Relaxed structures from a DFT study of interstitial H in amorphous In-Ga-Zn oxide (In:Ga:Zn = 2:2:1)

They can include metastable forms and reference structures, such as a clean host or a free molecule. Learned potentials proposed many of the starting structures, and made any amorphous part.

A periodic cell (Ga28HIn28O98Zn14, charge -1), relaxed in r2SCAN:
169
Lattice="12.9176 0 0 0 12.9176 0 0 0 12.9176" pbc="T T T"
O 4.945 0.829 0.107
O 7.656 7.917 0.085
Ga 8.572 11.571 0.217
O 0.819 11.442 0.274
Ga 9.187 3.491 0.421
Ga 1.402 6.825 0.389
In 1.092 0.574 0.55
O 3.913 3.801 0.605
In 4.395 5.88 0.676
In 9.126 6.561 0.707
O 1.939 8.57 0.74
O 0.898 2.629 0.779
Ga 11.788 11.084 0.932
O 7.716 0.061 1.012
In 12.203 3.996 1.044
O 10.693 2.393 1.081
O 12.568 6.332 1.08
O 9.917 10.731 1.148
O 11.874 0.077 1.165
Ga 3.755 9.381 1.296
O 7.694 2.837 1.446
O 10.175 4.848 1.432
O 4.743 11.153 1.443
O 4.88 7.839 1.48
O 2.393 5.819 1.7
Ga 6.671 8.017 1.657
Zn 4.135 0.186 1.752
In 2.362 3.624 1.957
O 10.187 7.714 2.234
O 2.301 0.42 2.294
O 7.535 6.444 2.253
Zn 9.281 9.405 2.386
Zn 1.169 9.263 2.458
O 12.424 10.245 2.491
O 7.315 9.428 2.624
In 6.929 4.33 2.695
Ga 11.784 6.967 2.722
In 7.513 1.117 2.79
O 0.462 4.303 2.798
O 5.041 5.112 2.789
O 2.95 9.78 2.895
In 11.338 1.218 2.954
O 5.518 0.384 3.102
In 6.036 11.089 3.068
Zn 10.123 4.594 3.344
O 9.412 0.605 3.439
O 0.352 7.751 3.616
O 3.198 2.636 3.729
Ga 2.01 1.202 3.929
O 10.991 3.02 3.932
In 1.654 6.078 3.861
O 9.891 10.426 3.966
O 6.833 2.634 4.122
O 11.51 5.751 4.123
Zn 8.098 6.8 4.126
O 3.389 7.183 4.145
Ga 11.79 10.667 4.137
O 0.255 1.767 4.217
O 8.401 4.801 4.158
Zn 5.033 1.843 4.284
Ga 4.83 6.089 4.35
O 7.441 11.828 4.422
Ga 12.664 3.691 4.488
Ga 9.246 12.107 4.526
O 11.844 12.477 4.496
O 6.242 7.232 4.704
In 3.523 9.188 4.812
O 5.027 10.603 4.83
O 1.42 4.386 5.117
O 9.385 7.393 5.34
O 1.622 9.807 5.448
O 1.891 0.336 5.588
In 8.271 3.402 5.702
Zn 3.185 3.565 5.703
O 11.723 9.659 5.667
Ga 12.901 0.433 5.814
In 9.462 9.348 5.777
O 4.472 5.053 5.858
Zn 10.627 5.923 5.935
In 0.249 8.189 5.979
O 4.389 1.851 6.086
O 1.631 6.682 6.237
In 6.391 11.282 6.229
O 11.973 4.153 6.335
O 9.543 11.726 6.284
Ga 6.205 7.804 6.449
O 9.594 1.986 6.472
O 7.39 9.278 6.625
O 4.456 8.458 6.742
O 6.84 0.346 6.829
O 6.716 3.474 7.008
O 9.359 4.807 6.999
Ga 1.413 10.623 7.09
O 12.287 1.493 7.224
O 11.812 6.977 7.215
O 0.035 11.857 7.191
In 3.158 0.593 7.277
Ga 10.98 2.913 7.301
In 0.793 4.939 7.265
Ga 5.854 1.911 7.368
O 6.706 6.263 7.369
Zn 11.139 11.108 7.387
O 2.314 3.45 7.46
In 8.929 0.349 7.646
Ga 5.35 4.827 7.556
In 3.089 7.203 7.739
O 2.9 11.451 7.729
O 10.053 9.514 7.815
O 1.199 8.958 7.941
Ga 8.264 5.664 8.223
O 5.754 10.918 8.189
Ga 10.653 7.833 8.336
H 4.79 3.546 8.353
O 4.77 1.015 8.612
O 4.474 6.03 8.741
O 8.966 7.293 8.745
In 7.996 9.385 8.726
O 8.162 11.493 8.839
O 10.7 12.448 8.828
O 1.626 6.187 8.929
In 12.595 0.377 9.04
O 1.893 1.059 9
O 7.793 1.425 9.034
In 4.044 10.23 8.975
O 10.529 3.101 9.106
Ga 2.011 2.95 9.175
O 0.329 3.746 9.221
In 6.382 12.693 9.225
O 7.77 4.649 9.704
In 0.655 7.847 9.691
O 3.685 8.371 9.743
Zn 8.686 2.89 9.841
O 11.596 8.319 9.844
Zn 5.311 7.077 10.135
O 6.573 8.638 10.117
Zn 9.504 11.663 10.174
O 0.792 11.904 10.245
Ga 11.901 3.268 10.348
Ga 2.432 12.797 10.421
O 3.901 11.707 10.497
O 2.893 3.638 10.602
Zn 2.341 5.473 10.666
O 9.103 9.646 10.771
O 12.151 1.477 10.873
O 1.496 9.266 10.936
O 6.638 12.686 11.22
Ga 6.868 4.701 11.355
Ga 10.668 8.88 11.364
O 6.051 3.027 11.511
O 0.673 6.511 11.503
Ga 3.06 8.534 11.559
Ga 7.489 9.078 11.643
Ga 0.559 10.658 11.58
O 5.635 5.986 11.747
O 8.989 2.297 11.834
O 2.444 0.96 11.88
O 11.582 4.203 11.891
O 9.699 12.339 11.889
In 4.021 2.471 11.953
Zn 11.794 6.119 11.968
O 3.081 6.728 12.061
O 10.344 7.276 12.1
O 11.79 10.112 12.144
In 5.212 11.595 12.292
In 10.745 1.09 12.369
In 7.028 1.426 12.421
O 4.194 9.655 12.39
O 8.224 4.909 12.596
O 7.111 10.54 12.664

A periodic cell (Ga28HIn28O98Zn14, charge -1), relaxed in HSE06:
169
Lattice="12.9176 0 0 0 12.9176 0 0 0 12.9176" pbc="T T T"
O 4.942 0.827 0.104
O 7.676 7.939 0.097
Ga 8.583 11.593 0.213
O 0.795 11.46 0.267
Ga 9.177 3.497 0.417
Ga 1.403 6.828 0.396
In 1.1 0.57 0.586
O 3.879 3.813 0.602
In 4.389 5.88 0.669
In 9.132 6.564 0.701
O 1.949 8.568 0.74
O 0.887 2.611 0.817
Ga 11.788 11.096 0.938
O 7.748 0.117 0.968
In 12.192 3.974 1.049
O 10.68 2.39 1.07
O 12.577 6.328 1.084
O 11.871 0.089 1.175
O 9.916 10.76 1.159
Ga 3.771 9.373 1.305
O 10.179 4.847 1.421
O 7.698 2.882 1.461
O 4.894 7.832 1.464
O 4.774 11.139 1.459
O 2.392 5.82 1.703
Ga 6.681 8.011 1.658
Zn 4.16 0.168 1.762
In 2.343 3.633 1.956
O 10.195 7.72 2.215
O 2.32 0.398 2.308
O 7.552 6.444 2.25
Zn 9.285 9.41 2.38
Zn 1.17 9.266 2.459
O 12.429 10.262 2.496
O 7.31 9.431 2.616
In 7.521 1.159 2.744
In 6.936 4.348 2.712
Ga 11.778 6.955 2.716
O 0.452 4.308 2.787
O 5.061 5.129 2.771
O 2.96 9.758 2.9
In 11.316 1.199 2.961
O 5.567 0.373 3.098
In 6.031 11.072 3.107
Zn 10.12 4.573 3.333
O 9.381 0.584 3.44
O 0.347 7.738 3.613
O 3.187 2.633 3.707
In 1.651 6.088 3.843
Ga 2.008 1.196 3.93
O 11.007 3.005 3.907
O 9.888 10.421 3.977
O 6.834 2.639 4.114
O 11.489 5.744 4.111
Zn 8.091 6.792 4.137
Ga 11.781 10.675 4.139
O 0.262 1.767 4.223
Zn 5.032 1.853 4.247
O 8.405 4.79 4.169
O 3.383 7.171 4.154
Ga 4.828 6.087 4.34
Ga 12.671 3.689 4.477
O 7.43 11.741 4.483
Ga 9.213 12.09 4.528
O 11.852 12.484 4.487
O 6.239 7.22 4.71
In 3.522 9.173 4.817
O 5.008 10.598 4.853
O 1.421 4.414 5.093
O 9.383 7.414 5.329
O 1.636 9.785 5.466
O 1.888 0.34 5.593
In 8.257 3.41 5.72
Zn 3.175 3.571 5.693
O 11.734 9.656 5.658
Ga 12.903 0.433 5.812
O 4.504 5.016 5.822
In 9.461 9.352 5.784
Zn 10.617 5.934 5.922
O 4.362 1.813 6.05
In 0.253 8.189 5.989
O 11.993 4.143 6.328
O 1.631 6.69 6.266
In 6.372 11.246 6.265
O 9.57 11.736 6.277
O 9.585 2.003 6.482
Ga 6.201 7.785 6.456
O 4.451 8.426 6.719
O 7.383 9.257 6.657
O 6.847 0.325 6.856
O 6.71 3.433 7.026
O 9.35 4.813 6.989
Ga 1.409 10.617 7.093
O 12.275 1.478 7.228
O 11.807 6.979 7.195
O 0.041 11.855 7.183
In 3.145 0.574 7.284
Ga 5.813 1.883 7.295
Ga 10.989 2.915 7.293
In 0.797 4.951 7.259
O 2.293 3.459 7.444
O 6.716 6.24 7.357
Zn 11.148 11.097 7.381
Ga 5.341 4.831 7.543
In 8.954 0.338 7.633
O 2.883 11.449 7.744
In 3.081 7.23 7.759
O 10.061 9.496 7.806
O 1.176 8.965 7.954
Ga 8.267 5.658 8.227
O 5.71 10.941 8.206
H 4.744 3.562 8.321
Ga 10.664 7.823 8.333
O 4.777 1.009 8.578
O 4.487 6.067 8.715
O 8.981 7.28 8.742
In 8.02 9.356 8.739
O 8.156 11.453 8.819
O 10.707 12.429 8.819
O 1.626 6.208 8.94
In 12.58 0.374 9.037
O 1.896 1.07 9.003
In 4.019 10.278 9.03
O 7.91 1.345 9.102
O 10.551 3.146 9.092
Ga 2.021 2.961 9.164
O 0.348 3.764 9.227
In 6.414 12.707 9.189
O 7.77 4.64 9.704
In 0.661 7.856 9.707
Zn 8.715 2.895 9.828
O 11.601 8.295 9.845
O 3.682 8.408 9.758
Zn 5.307 7.087 10.144
O 6.601 8.627 10.127
Zn 9.49 11.671 10.161
Ga 11.915 3.279 10.34
O 0.772 11.929 10.258
Ga 2.401 12.831 10.448
O 3.845 11.72 10.542
O 2.904 3.635 10.595
Zn 2.326 5.47 10.676
O 12.118 1.483 10.849
O 9.118 9.639 10.773
O 1.484 9.279 10.948
O 6.579 12.687 11.185
Ga 6.873 4.698 11.357
Ga 10.678 8.871 11.362
O 6.043 3.031 11.529
O 0.683 6.525 11.514
Ga 3.046 8.546 11.58
Ga 7.505 9.09 11.649
Ga 0.541 10.672 11.578
O 8.982 2.306 11.838
O 5.636 5.977 11.751
O 2.424 0.988 11.903
O 11.621 4.197 11.895
O 9.704 12.352 11.877
In 4.016 2.479 11.971
Zn 11.807 6.112 11.99
O 3.087 6.737 12.062
O 10.359 7.276 12.108
O 11.784 10.114 12.147
In 5.205 11.598 12.298
In 10.737 1.102 12.361
In 7.027 1.411 12.359
O 4.183 9.67 12.402
O 8.239 4.922 12.578
O 7.127 10.571 12.639

A periodic cell (Ga28HIn28O98Zn14, charge -1), relaxed in r2SCAN:
169
Lattice="12.9176 0 0 0 12.9176 0 0 0 12.9176" pbc="T T T"
O 7.626 7.871 0.032
O 4.97 0.851 0.123
Ga 8.57 11.595 0.209
Ga 9.189 3.492 0.407
Ga 1.387 6.844 0.364
O 0.846 11.385 0.378
In 1.108 0.548 0.48
O 3.897 3.8 0.537
In 4.375 5.887 0.605
O 0.89 2.623 0.729
In 9.119 6.559 0.685
O 1.895 8.563 0.779
In 12.205 4.008 1.015
Ga 11.786 11.09 0.969
O 7.672 0.013 1.091
O 11.893 0.091 1.145
O 10.697 2.407 1.056
O 12.547 6.325 1.06
Ga 3.703 9.393 1.249
O 9.911 10.76 1.165
O 10.156 4.848 1.432
O 4.866 7.861 1.416
O 4.762 11.164 1.423
O 7.704 2.806 1.469
Ga 6.663 8.016 1.612
O 2.383 5.809 1.651
Zn 4.135 0.187 1.758
In 2.359 3.622 1.901
O 7.534 6.443 2.223
O 10.175 7.699 2.225
O 2.301 0.48 2.25
Zn 9.313 9.411 2.382
Zn 1.146 9.275 2.471
O 12.393 10.232 2.528
O 7.349 9.402 2.586
In 6.928 4.334 2.679
O 5.048 5.145 2.68
Ga 11.77 6.948 2.716
O 0.465 4.311 2.783
In 7.51 1.086 2.878
In 11.355 1.237 2.93
O 2.932 9.845 2.854
In 6.098 11.077 2.998
O 5.488 0.407 3.126
Zn 10.073 4.581 3.349
O 9.447 0.622 3.441
O 0.322 7.731 3.624
O 3.192 2.678 3.712
In 1.633 6.064 3.845
Ga 1.98 1.257 3.878
O 10.961 3.026 3.933
O 9.902 10.432 3.975
O 11.488 5.726 4.12
Zn 8.125 6.839 4.073
O 3.339 7.228 4.068
O 0.223 1.798 4.167
O 6.822 2.667 4.173
O 8.356 4.829 4.178
Ga 4.812 6.182 4.19
Ga 11.808 10.677 4.178
Zn 5.017 1.844 4.313
O 7.449 11.893 4.354
Ga 12.619 3.726 4.472
Ga 9.26 12.116 4.514
O 11.863 12.484 4.519
O 6.242 7.274 4.605
O 5.126 10.486 4.741
In 3.48 9.246 4.768
O 1.388 4.371 5.132
O 9.386 7.422 5.319
O 1.544 9.805 5.354
O 1.873 0.446 5.556
Zn 3.18 3.562 5.67
O 4.49 5.075 5.673
O 11.713 9.695 5.727
Ga 12.907 0.461 5.815
In 8.144 3.479 5.772
In 9.467 9.375 5.782
Zn 10.61 5.944 5.945
In 0.24 8.193 5.976
O 4.434 1.92 6.123
O 1.623 6.673 6.232
In 6.308 11.334 6.188
Ga 6.205 7.952 6.306
O 9.55 11.764 6.278
O 11.937 4.178 6.359
O 9.476 2.054 6.519
O 7.395 9.377 6.563
O 6.846 0.374 6.668
O 4.431 8.434 6.65
O 9.268 4.865 6.988
Ga 1.519 10.659 7.005
O 6.5 3.595 7.144
O 3.207 11.4 7.124
In 3.202 0.592 7.21
O 12.239 1.489 7.22
O 11.775 7.037 7.222
O 0.117 11.87 7.228
Ga 10.944 2.906 7.288
In 0.818 4.917 7.263
Ga 5.438 5.109 7.264
O 6.769 6.445 7.276
Ga 5.971 1.849 7.443
Zn 11.166 11.149 7.365
O 2.429 3.504 7.5
In 8.855 0.344 7.633
In 3.076 7.247 7.734
O 10.001 9.587 7.831
O 1.293 8.976 7.888
O 5.791 10.892 8.201
Ga 8.262 5.756 8.252
Ga 10.629 7.916 8.345
O 4.763 1.069 8.616
O 4.493 5.895 8.613
In 7.924 9.494 8.693
O 8.96 7.359 8.776
O 10.678 12.48 8.806
O 7.566 1.539 8.867
O 1.637 6.207 8.929
In 3.952 10.367 8.902
O 8.116 11.608 8.89
O 1.901 0.979 8.954
In 12.595 0.367 9.065
O 10.46 3.136 9.086
Ga 1.997 2.879 9.157
O 0.322 3.716 9.173
H 2.3 11.1 9.343
In 6.259 12.672 9.386
O 3.761 8.376 9.644
O 7.738 4.692 9.683
In 0.651 7.876 9.654
Zn 8.604 2.883 9.809
O 11.61 8.399 9.83
Zn 5.331 7.052 10.032
O 6.603 8.612 10.087
Zn 9.515 11.692 10.184
Ga 11.855 3.307 10.305
Ga 2.468 12.64 10.374
O 4.25 11.906 10.469
O 0.641 12.04 10.522
O 2.867 3.609 10.576
Zn 2.249 5.426 10.681
O 12.116 1.538 10.831
O 9.112 9.686 10.757
O 1.495 9.235 10.953
Ga 6.845 4.702 11.341
O 6.853 12.728 11.316
Ga 3.126 8.527 11.442
Ga 10.666 8.906 11.365
O 6.047 3.019 11.484
O 0.651 6.499 11.48
Ga 7.516 9.059 11.611
O 5.597 5.987 11.663
Ga 0.574 10.61 11.675
O 2.489 0.869 11.82
O 8.977 2.304 11.808
In 4.009 2.429 11.916
O 11.555 4.229 11.863
O 9.759 12.326 11.912
Zn 11.771 6.142 11.956
O 3.061 6.749 12.01
O 10.307 7.283 12.053
O 11.808 10.051 12.226
In 10.766 1.105 12.348
O 4.108 9.728 12.348
In 5.309 11.629 12.325
In 7.026 1.482 12.532
O 8.181 4.894 12.607
O 7.135 10.502 12.667

A periodic cell (Ga28HIn28O98Zn14, charge -1), relaxed in HSE06:
169
Lattice="12.9176 0 0 0 12.9176 0 0 0 12.9176" pbc="T T T"
O 7.658 7.913 0.049
O 4.945 0.849 0.106
Ga 8.569 11.604 0.191
O 0.816 11.445 0.315
Ga 9.168 3.5 0.402
Ga 1.386 6.852 0.386
In 1.093 0.579 0.571
O 3.864 3.839 0.568
In 4.368 5.908 0.624
In 9.128 6.572 0.689
O 0.867 2.633 0.823
O 1.895 8.572 0.791
Ga 11.792 11.107 0.94
O 7.717 0.085 1.017
O 10.667 2.406 1.045
In 12.18 4 1.045
O 12.55 6.326 1.071
O 9.916 10.769 1.128
O 11.873 0.106 1.156
Ga 3.699 9.391 1.273
O 10.153 4.849 1.425
O 4.876 7.872 1.42
O 4.778 11.158 1.432
O 7.686 2.862 1.468
Ga 6.671 8.028 1.612
O 2.382 5.834 1.681
Zn 4.158 0.179 1.763
In 2.335 3.674 1.936
O 7.541 6.457 2.22
O 10.185 7.715 2.211
O 2.321 0.44 2.283
Zn 9.317 9.426 2.365
Zn 1.135 9.268 2.479
O 12.395 10.266 2.51
O 7.344 9.431 2.56
In 6.932 4.359 2.701
O 5.068 5.173 2.684
Ga 11.765 6.949 2.719
In 7.523 1.143 2.803
O 0.442 4.36 2.8
O 2.921 9.837 2.875
In 11.332 1.218 2.952
In 6.079 11.067 3.036
O 5.544 0.41 3.107
Zn 10.073 4.582 3.346
O 9.409 0.595 3.435
O 0.311 7.74 3.632
O 3.203 2.676 3.69
Ga 1.98 1.271 3.877
O 10.963 3.02 3.909
In 1.611 6.083 3.897
O 9.883 10.446 3.97
O 0.223 1.798 4.118
O 11.453 5.745 4.12
Zn 8.098 6.846 4.085
O 3.326 7.227 4.095
O 6.85 2.667 4.167
O 8.357 4.835 4.186
Ga 4.803 6.194 4.196
Ga 11.781 10.693 4.157
Zn 5.041 1.851 4.293
O 7.406 11.823 4.434
Ga 12.63 3.694 4.465
Ga 9.194 12.105 4.522
O 11.895 12.49 4.514
O 6.226 7.283 4.622
In 3.456 9.242 4.792
O 5.11 10.448 4.754
O 1.402 4.349 5.117
O 9.357 7.459 5.311
O 1.597 9.799 5.501
O 1.881 0.526 5.575
Zn 3.195 3.562 5.658
O 4.514 5.063 5.66
O 11.708 9.701 5.696
Ga 0.022 0.412 5.832
In 8.157 3.491 5.779
In 9.461 9.393 5.785
Zn 10.582 5.974 5.927
In 0.237 8.21 6.014
O 4.464 1.917 6.111
O 1.597 6.644 6.222
In 6.24 11.287 6.23
O 11.963 4.141 6.346
Ga 6.189 7.947 6.326
O 9.589 11.783 6.266
O 9.477 2.058 6.522
O 7.381 9.37 6.592
O 4.414 8.413 6.676
O 6.815 0.298 6.772
O 9.262 4.877 6.983
O 6.509 3.59 7.137
O 3.312 11.476 7.077
In 3.228 0.615 7.213
O 12.241 1.453 7.213
In 0.824 4.895 7.244
O 11.74 7.033 7.188
Ga 1.613 10.624 7.191
O 0.172 11.852 7.242
Ga 10.968 2.883 7.281
Ga 5.44 5.108 7.259
O 6.769 6.437 7.276
Zn 11.21 11.127 7.333
Ga 5.969 1.854 7.425
O 2.45 3.52 7.494
In 8.895 0.327 7.628
In 3.043 7.231 7.743
O 10.013 9.58 7.82
O 1.2 8.829 7.89
Ga 8.262 5.763 8.25
Ga 10.633 7.91 8.336
O 5.801 10.853 8.269
O 4.788 1.083 8.627
O 4.491 5.9 8.594
In 7.938 9.478 8.699
O 8.964 7.361 8.766
O 10.721 12.444 8.793
O 7.633 1.533 8.857
O 1.635 6.167 8.937
In 3.938 10.363 8.894
O 8.158 11.586 8.877
In 12.616 0.349 9.04
O 1.931 1.024 8.967
H 2.129 10.655 8.971
O 10.496 3.131 9.077
Ga 2.031 2.921 9.154
O 0.336 3.688 9.167
In 6.328 12.68 9.276
O 7.739 4.699 9.682
In 0.647 7.827 9.687
O 3.769 8.363 9.669
Zn 8.636 2.906 9.79
O 11.608 8.345 9.834
Zn 5.326 7.053 10.036
O 6.638 8.595 10.094
Zn 9.579 11.64 10.162
Ga 11.884 3.273 10.305
O 0.772 11.988 10.393
O 3.99 11.843 10.468
Ga 2.44 12.828 10.462
O 2.901 3.624 10.58
Zn 2.274 5.439 10.7
O 12.104 1.491 10.823
O 9.138 9.675 10.762
O 1.483 9.212 10.966
O 6.669 12.731 11.24
Ga 6.857 4.719 11.348
Ga 3.124 8.534 11.449
Ga 10.69 8.892 11.363
O 6.044 3.045 11.517
O 0.664 6.491 11.503
Ga 7.529 9.076 11.611
Ga 0.595 10.633 11.629
O 5.6 5.989 11.678
O 8.954 2.315 11.802
O 2.432 1.003 11.905
O 11.603 4.194 11.866
O 9.699 12.375 11.871
In 4.017 2.486 11.964
Zn 11.783 6.109 11.976
O 3.065 6.763 12.036
O 10.347 7.288 12.087
O 11.807 10.114 12.158
In 10.739 1.116 12.345
In 5.234 11.614 12.293
In 7.011 1.455 12.449
O 4.099 9.731 12.37
O 8.214 4.922 12.581
O 7.127 10.551 12.609

A periodic cell (Ga28HIn28O98Zn14, charge -1), relaxed in r2SCAN:
169
Lattice="12.9176 0 0 0 12.9176 0 0 0 12.9176" pbc="T T T"
O 4.926 0.77 0.146
O 0.89 11.249 0.229
Ga 8.537 11.546 0.221
Ga 9.208 3.475 0.372
Ga 1.474 6.53 0.557
In 1.138 0.34 0.671
O 3.896 3.736 0.651
In 4.379 5.815 0.685
In 9.163 6.55 0.665
O 1.979 8.362 0.676
Ga 11.752 10.983 0.876
O 10.694 2.355 1.011
In 12.24 3.94 0.977
O 12.553 6.426 1.04
O 9.882 10.647 1.079
O 7.639 12.884 1.096
O 11.859 12.868 1.074
O 0.678 2.241 1.336
Ga 3.77 9.332 1.263
O 10.182 4.817 1.402
O 4.904 7.792 1.399
O 4.788 11.089 1.437
O 7.729 2.77 1.464
Ga 6.698 7.987 1.581
Zn 4.165 0.12 1.817
In 2.26 3.612 1.938
O 2.555 5.821 1.94
O 7.579 6.448 2.222
O 10.186 7.673 2.233
Zn 1.151 9.165 2.328
O 2.352 0.191 2.417
Zn 9.319 9.369 2.384
O 12.414 10.163 2.433
O 7.349 9.383 2.567
In 6.994 4.317 2.667
O 5.132 5.139 2.744
Ga 11.8 6.946 2.731
In 11.48 1.239 2.843
O 0.437 4.413 2.802
O 2.908 9.739 2.811
In 7.568 1.091 2.881
In 6.142 11.082 3.004
O 5.55 0.388 3.142
Zn 10.122 4.556 3.327
O 9.527 0.619 3.361
O 0.365 7.73 3.622
O 3.197 2.61 3.715
Ga 2.021 1.173 3.929
O 11.041 3.002 3.866
O 9.949 10.439 3.921
In 1.692 6.096 3.982
O 11.461 5.75 4.133
Zn 8.138 6.826 4.073
Ga 11.874 10.643 4.1
O 6.842 2.657 4.191
O 8.404 4.813 4.171
O 3.419 7.256 4.204
O 0.283 1.769 4.273
Zn 5.028 1.847 4.3
Ga 4.858 6.161 4.255
O 7.529 11.868 4.349
O 11.92 12.454 4.44
Ga 12.665 3.71 4.471
Ga 9.359 12.14 4.467
O 6.278 7.247 4.711
In 3.483 9.278 4.765
O 5.107 10.557 4.761
O 1.427 4.34 5.167
O 9.352 7.431 5.345
O 1.585 9.908 5.357
O 1.921 0.362 5.631
Zn 3.188 3.533 5.702
O 4.491 5.061 5.741
In 9.481 9.389 5.72
O 11.732 9.678 5.655
Ga 0.002 0.441 5.794
In 8.12 3.509 5.795
Zn 10.595 5.952 5.934
In 0.262 8.229 6.011
O 4.43 1.896 6.131
O 1.608 6.672 6.239
In 6.399 11.354 6.167
O 9.585 11.798 6.243
O 11.949 4.175 6.349
Ga 6.172 7.973 6.386
O 9.485 2.083 6.488
O 7.391 9.391 6.584
O 6.866 0.408 6.676
O 4.417 8.511 6.781
O 9.216 4.91 6.993
Ga 1.448 10.652 7.056
O 12.24 1.477 7.204
O 6.475 3.625 7.197
O 11.785 7.005 7.175
O 0.047 11.873 7.197
In 3.178 0.634 7.313
Ga 10.969 2.898 7.27
In 0.819 4.931 7.289
Ga 5.942 1.873 7.42
Ga 5.378 5.125 7.36
Zn 11.149 11.144 7.357
O 6.673 6.501 7.462
In 8.899 0.373 7.611
O 2.458 3.524 7.567
O 2.92 11.493 7.726
In 2.901 7.441 7.828
O 10.022 9.576 7.755
O 1.331 8.979 7.858
O 5.707 11.021 8.138
Ga 8.255 5.783 8.293
Ga 10.71 7.931 8.313
O 4.776 1.105 8.655
In 8.032 9.448 8.678
O 4.422 5.88 8.759
O 9.022 7.372 8.778
O 8.13 11.577 8.832
O 10.666 12.484 8.812
O 7.612 1.535 8.873
In 12.591 0.358 9.027
O 1.873 1.055 9.035
O 1.69 6.163 8.989
In 4.035 10.244 8.971
O 10.442 3.116 9.058
Ga 1.951 2.936 9.217
O 0.272 3.712 9.183
In 6.328 12.7 9.289
O 7.729 4.708 9.724
O 11.665 8.579 9.726
Zn 8.608 2.896 9.821
O 3.76 8.354 9.765
Zn 5.398 7.16 10.049
O 6.605 8.684 10.05
In 0.386 7.274 10.217
Zn 9.517 11.662 10.162
Ga 11.799 3.3 10.31
Zn 3.162 5.44 10.28
O 0.787 11.869 10.255
O 3.911 11.749 10.491
Ga 2.39 12.792 10.478
O 2.905 3.562 10.639
O 9.101 9.675 10.724
O 12.114 1.506 10.811
O 1.394 9.06 10.848
Ga 10.673 8.857 11.27
O 6.64 12.698 11.264
Ga 6.816 4.681 11.37
O 6.036 2.988 11.539
Ga 0.55 10.523 11.498
O 5.451 5.899 11.607
Ga 2.942 8.443 11.6
Ga 7.525 9.068 11.6
O 8.946 2.282 11.791
O 11.421 4.21 11.857
O 2.859 6.579 11.945
O 9.606 12.365 11.879
O 2.372 0.952 11.951
In 4.025 2.393 12.008
Zn 11.886 6.12 11.952
O 10.336 7.264 12.031
H 1.56 4.242 12.095
O 11.752 10.114 12.085
In 10.764 1.045 12.328
In 5.198 11.557 12.296
O 4.091 9.634 12.351
In 7.028 1.408 12.519
O 7.088 10.495 12.637
O 8.12 4.884 12.659
O 1.173 4.626 12.898
O 7.608 7.818 12.887
